Relaxed structures: Hg0.6875Cd0.3125S0.5Te0.5/Cd0.125Mg0.875S0.375Te0.625 on Zn0.25Mg0.75Te(001)

Each layer is strained to the substrate's lattice, and an alloy is one quasirandom cell.

Bulk Cd0.125Mg0.875S0.375Te0.625, strained in its (001) plane (2 Cd, 14 Mg, 6 S and 10 Te atoms), relaxed in r2SCAN+rVV10:
32
Lattice="8.9958 0 0 0 8.9958 0 0 0 11.6459" pbc="T T T"
Mg 0.027 4.7 0.406
Cd 4.49 4.681 0.469
Mg 0.201 8.796 0.634
Cd 4.343 8.849 0.63
Te 2.212 4.545 2.114
Te 6.797 4.521 2.078
S 2.199 8.948 2.095
Te 6.777 8.931 2.083
Mg 2.229 2.041 3.47
Mg 2.234 6.952 3.527
Mg 6.725 2.224 3.686
Mg 6.723 6.722 3.744
Te 0.057 2.185 5.243
Te 4.411 2.191 5.248
Te 0.056 6.816 5.22
Te 4.411 6.807 5.232
Mg 0.205 4.53 6.744
Mg 4.295 4.528 6.789
Mg 0.023 8.963 6.956
Mg 4.487 8.963 6.966
Te 6.762 4.582 8.129
S 2.247 8.925 8.124
S 6.762 8.91 8.104
S 2.235 4.565 8.16
Mg 2.22 2.228 9.122
Mg 6.777 2.052 9.3
Mg 2.25 6.775 9.437
Mg 6.768 6.949 9.63
Te 4.442 2.206 10.732
S 4.448 6.826 10.675
Te 0.065 2.179 10.823
S 0.075 6.827 10.765

A superlattice of the two layers (10 Cd, 18 Hg, 20 Mg, 21 S and 27 Te atoms), relaxed in r2SCAN:
96
Lattice="8.9958 0 0 0 8.9958 0 0 0 35.3961" pbc="T T T"
Hg 4.565 4.399 0.756
Hg 8.883 4.459 0.875
Hg 8.982 0.035 1.017
Hg 4.525 0.074 0.954
S 2.279 0.042 2.319
S 6.719 0.032 2.339
S 6.691 4.453 2.275
Te 2.273 4.473 2.387
Cd 6.61 6.725 3.521
Hg 6.733 2.261 3.726
Hg 2.336 6.928 3.796
Hg 2.248 2.094 3.86
S 4.548 2.196 5.134
S 8.935 2.189 5.121
S 4.579 6.803 5.102
Te 8.902 6.789 5.178
Cd 4.504 4.507 6.294
Cd 4.644 8.994 6.499
Hg 0.002 4.319 6.594
Cd 8.813 0.186 6.698
Te 2.288 0.037 8.092
S 6.669 0.076 8.08
Te 2.341 4.442 8.118
Te 6.657 4.458 8.12
Hg 6.741 6.93 9.504
Hg 6.606 2.111 9.706
Cd 2.24 6.745 9.717
Hg 2.441 2.222 9.876
S 4.578 2.17 11.322
Te 8.953 2.204 11.278
Te 4.561 6.786 11.302
Te 8.919 6.802 11.299
Hg 4.706 4.338 12.71
Hg 4.507 0.108 12.916
Hg 8.711 4.493 12.885
Hg 8.991 0.022 13.049
Te 2.269 4.472 14.167
S 6.702 0.032 14.335
S 2.294 0.054 14.295
S 6.66 4.453 14.419
Cd 6.594 6.781 15.627
Hg 2.354 6.849 15.658
Hg 2.264 2.193 15.752
Hg 6.718 2.171 15.79
S 0.009 2.179 17.113
S 4.486 2.214 17.111
S 4.501 6.8 17.115
Te 8.973 6.791 17.151
Cd 4.482 4.501 18.344
Mg 0.019 4.272 18.369
Cd 4.439 0.02 18.465
Mg 0.16 0.208 18.558
S 2.236 0.061 19.91
Te 6.782 0.062 20.026
Te 2.227 4.446 20.013
Te 6.772 4.441 19.989
Mg 2.237 6.982 21.253
Mg 2.288 2.014 21.423
Mg 6.753 6.739 21.522
Mg 6.724 2.262 21.7
Te 0.083 6.815 22.994
Te 4.413 6.818 22.986
Te 0.092 2.183 23.167
Te 4.414 2.185 23.22
Mg 0.214 4.571 24.579
Mg 4.292 4.587 24.604
Mg 0.013 8.911 24.785
Mg 4.495 8.898 24.812
Te 6.762 4.6 25.948
S 2.244 8.893 25.937
S 6.762 8.89 25.941
S 2.242 4.591 25.971
Mg 2.227 2.229 26.86
Mg 6.785 2.054 27.105
Mg 2.25 6.767 27.241
Mg 6.758 6.947 27.464
Te 4.426 2.203 28.51
S 0.085 6.824 28.541
S 4.432 6.821 28.47
Te 0.094 2.18 28.598
Mg 0.032 4.707 29.807
Cd 4.463 4.672 29.901
Mg 0.243 8.783 30.034
Cd 4.298 8.849 30.055
Te 6.795 8.91 31.413
Te 6.802 4.568 31.469
Te 2.187 4.567 31.554
S 2.183 8.91 31.568
Mg 2.201 2.053 32.858
Mg 6.779 2.213 32.95
Mg 2.232 6.924 33.043
Mg 6.746 6.774 33.138
Te 4.475 2.169 34.472
Te 0.009 2.194 34.59
Te 0.008 6.794 34.706
Te 4.472 6.796 34.67
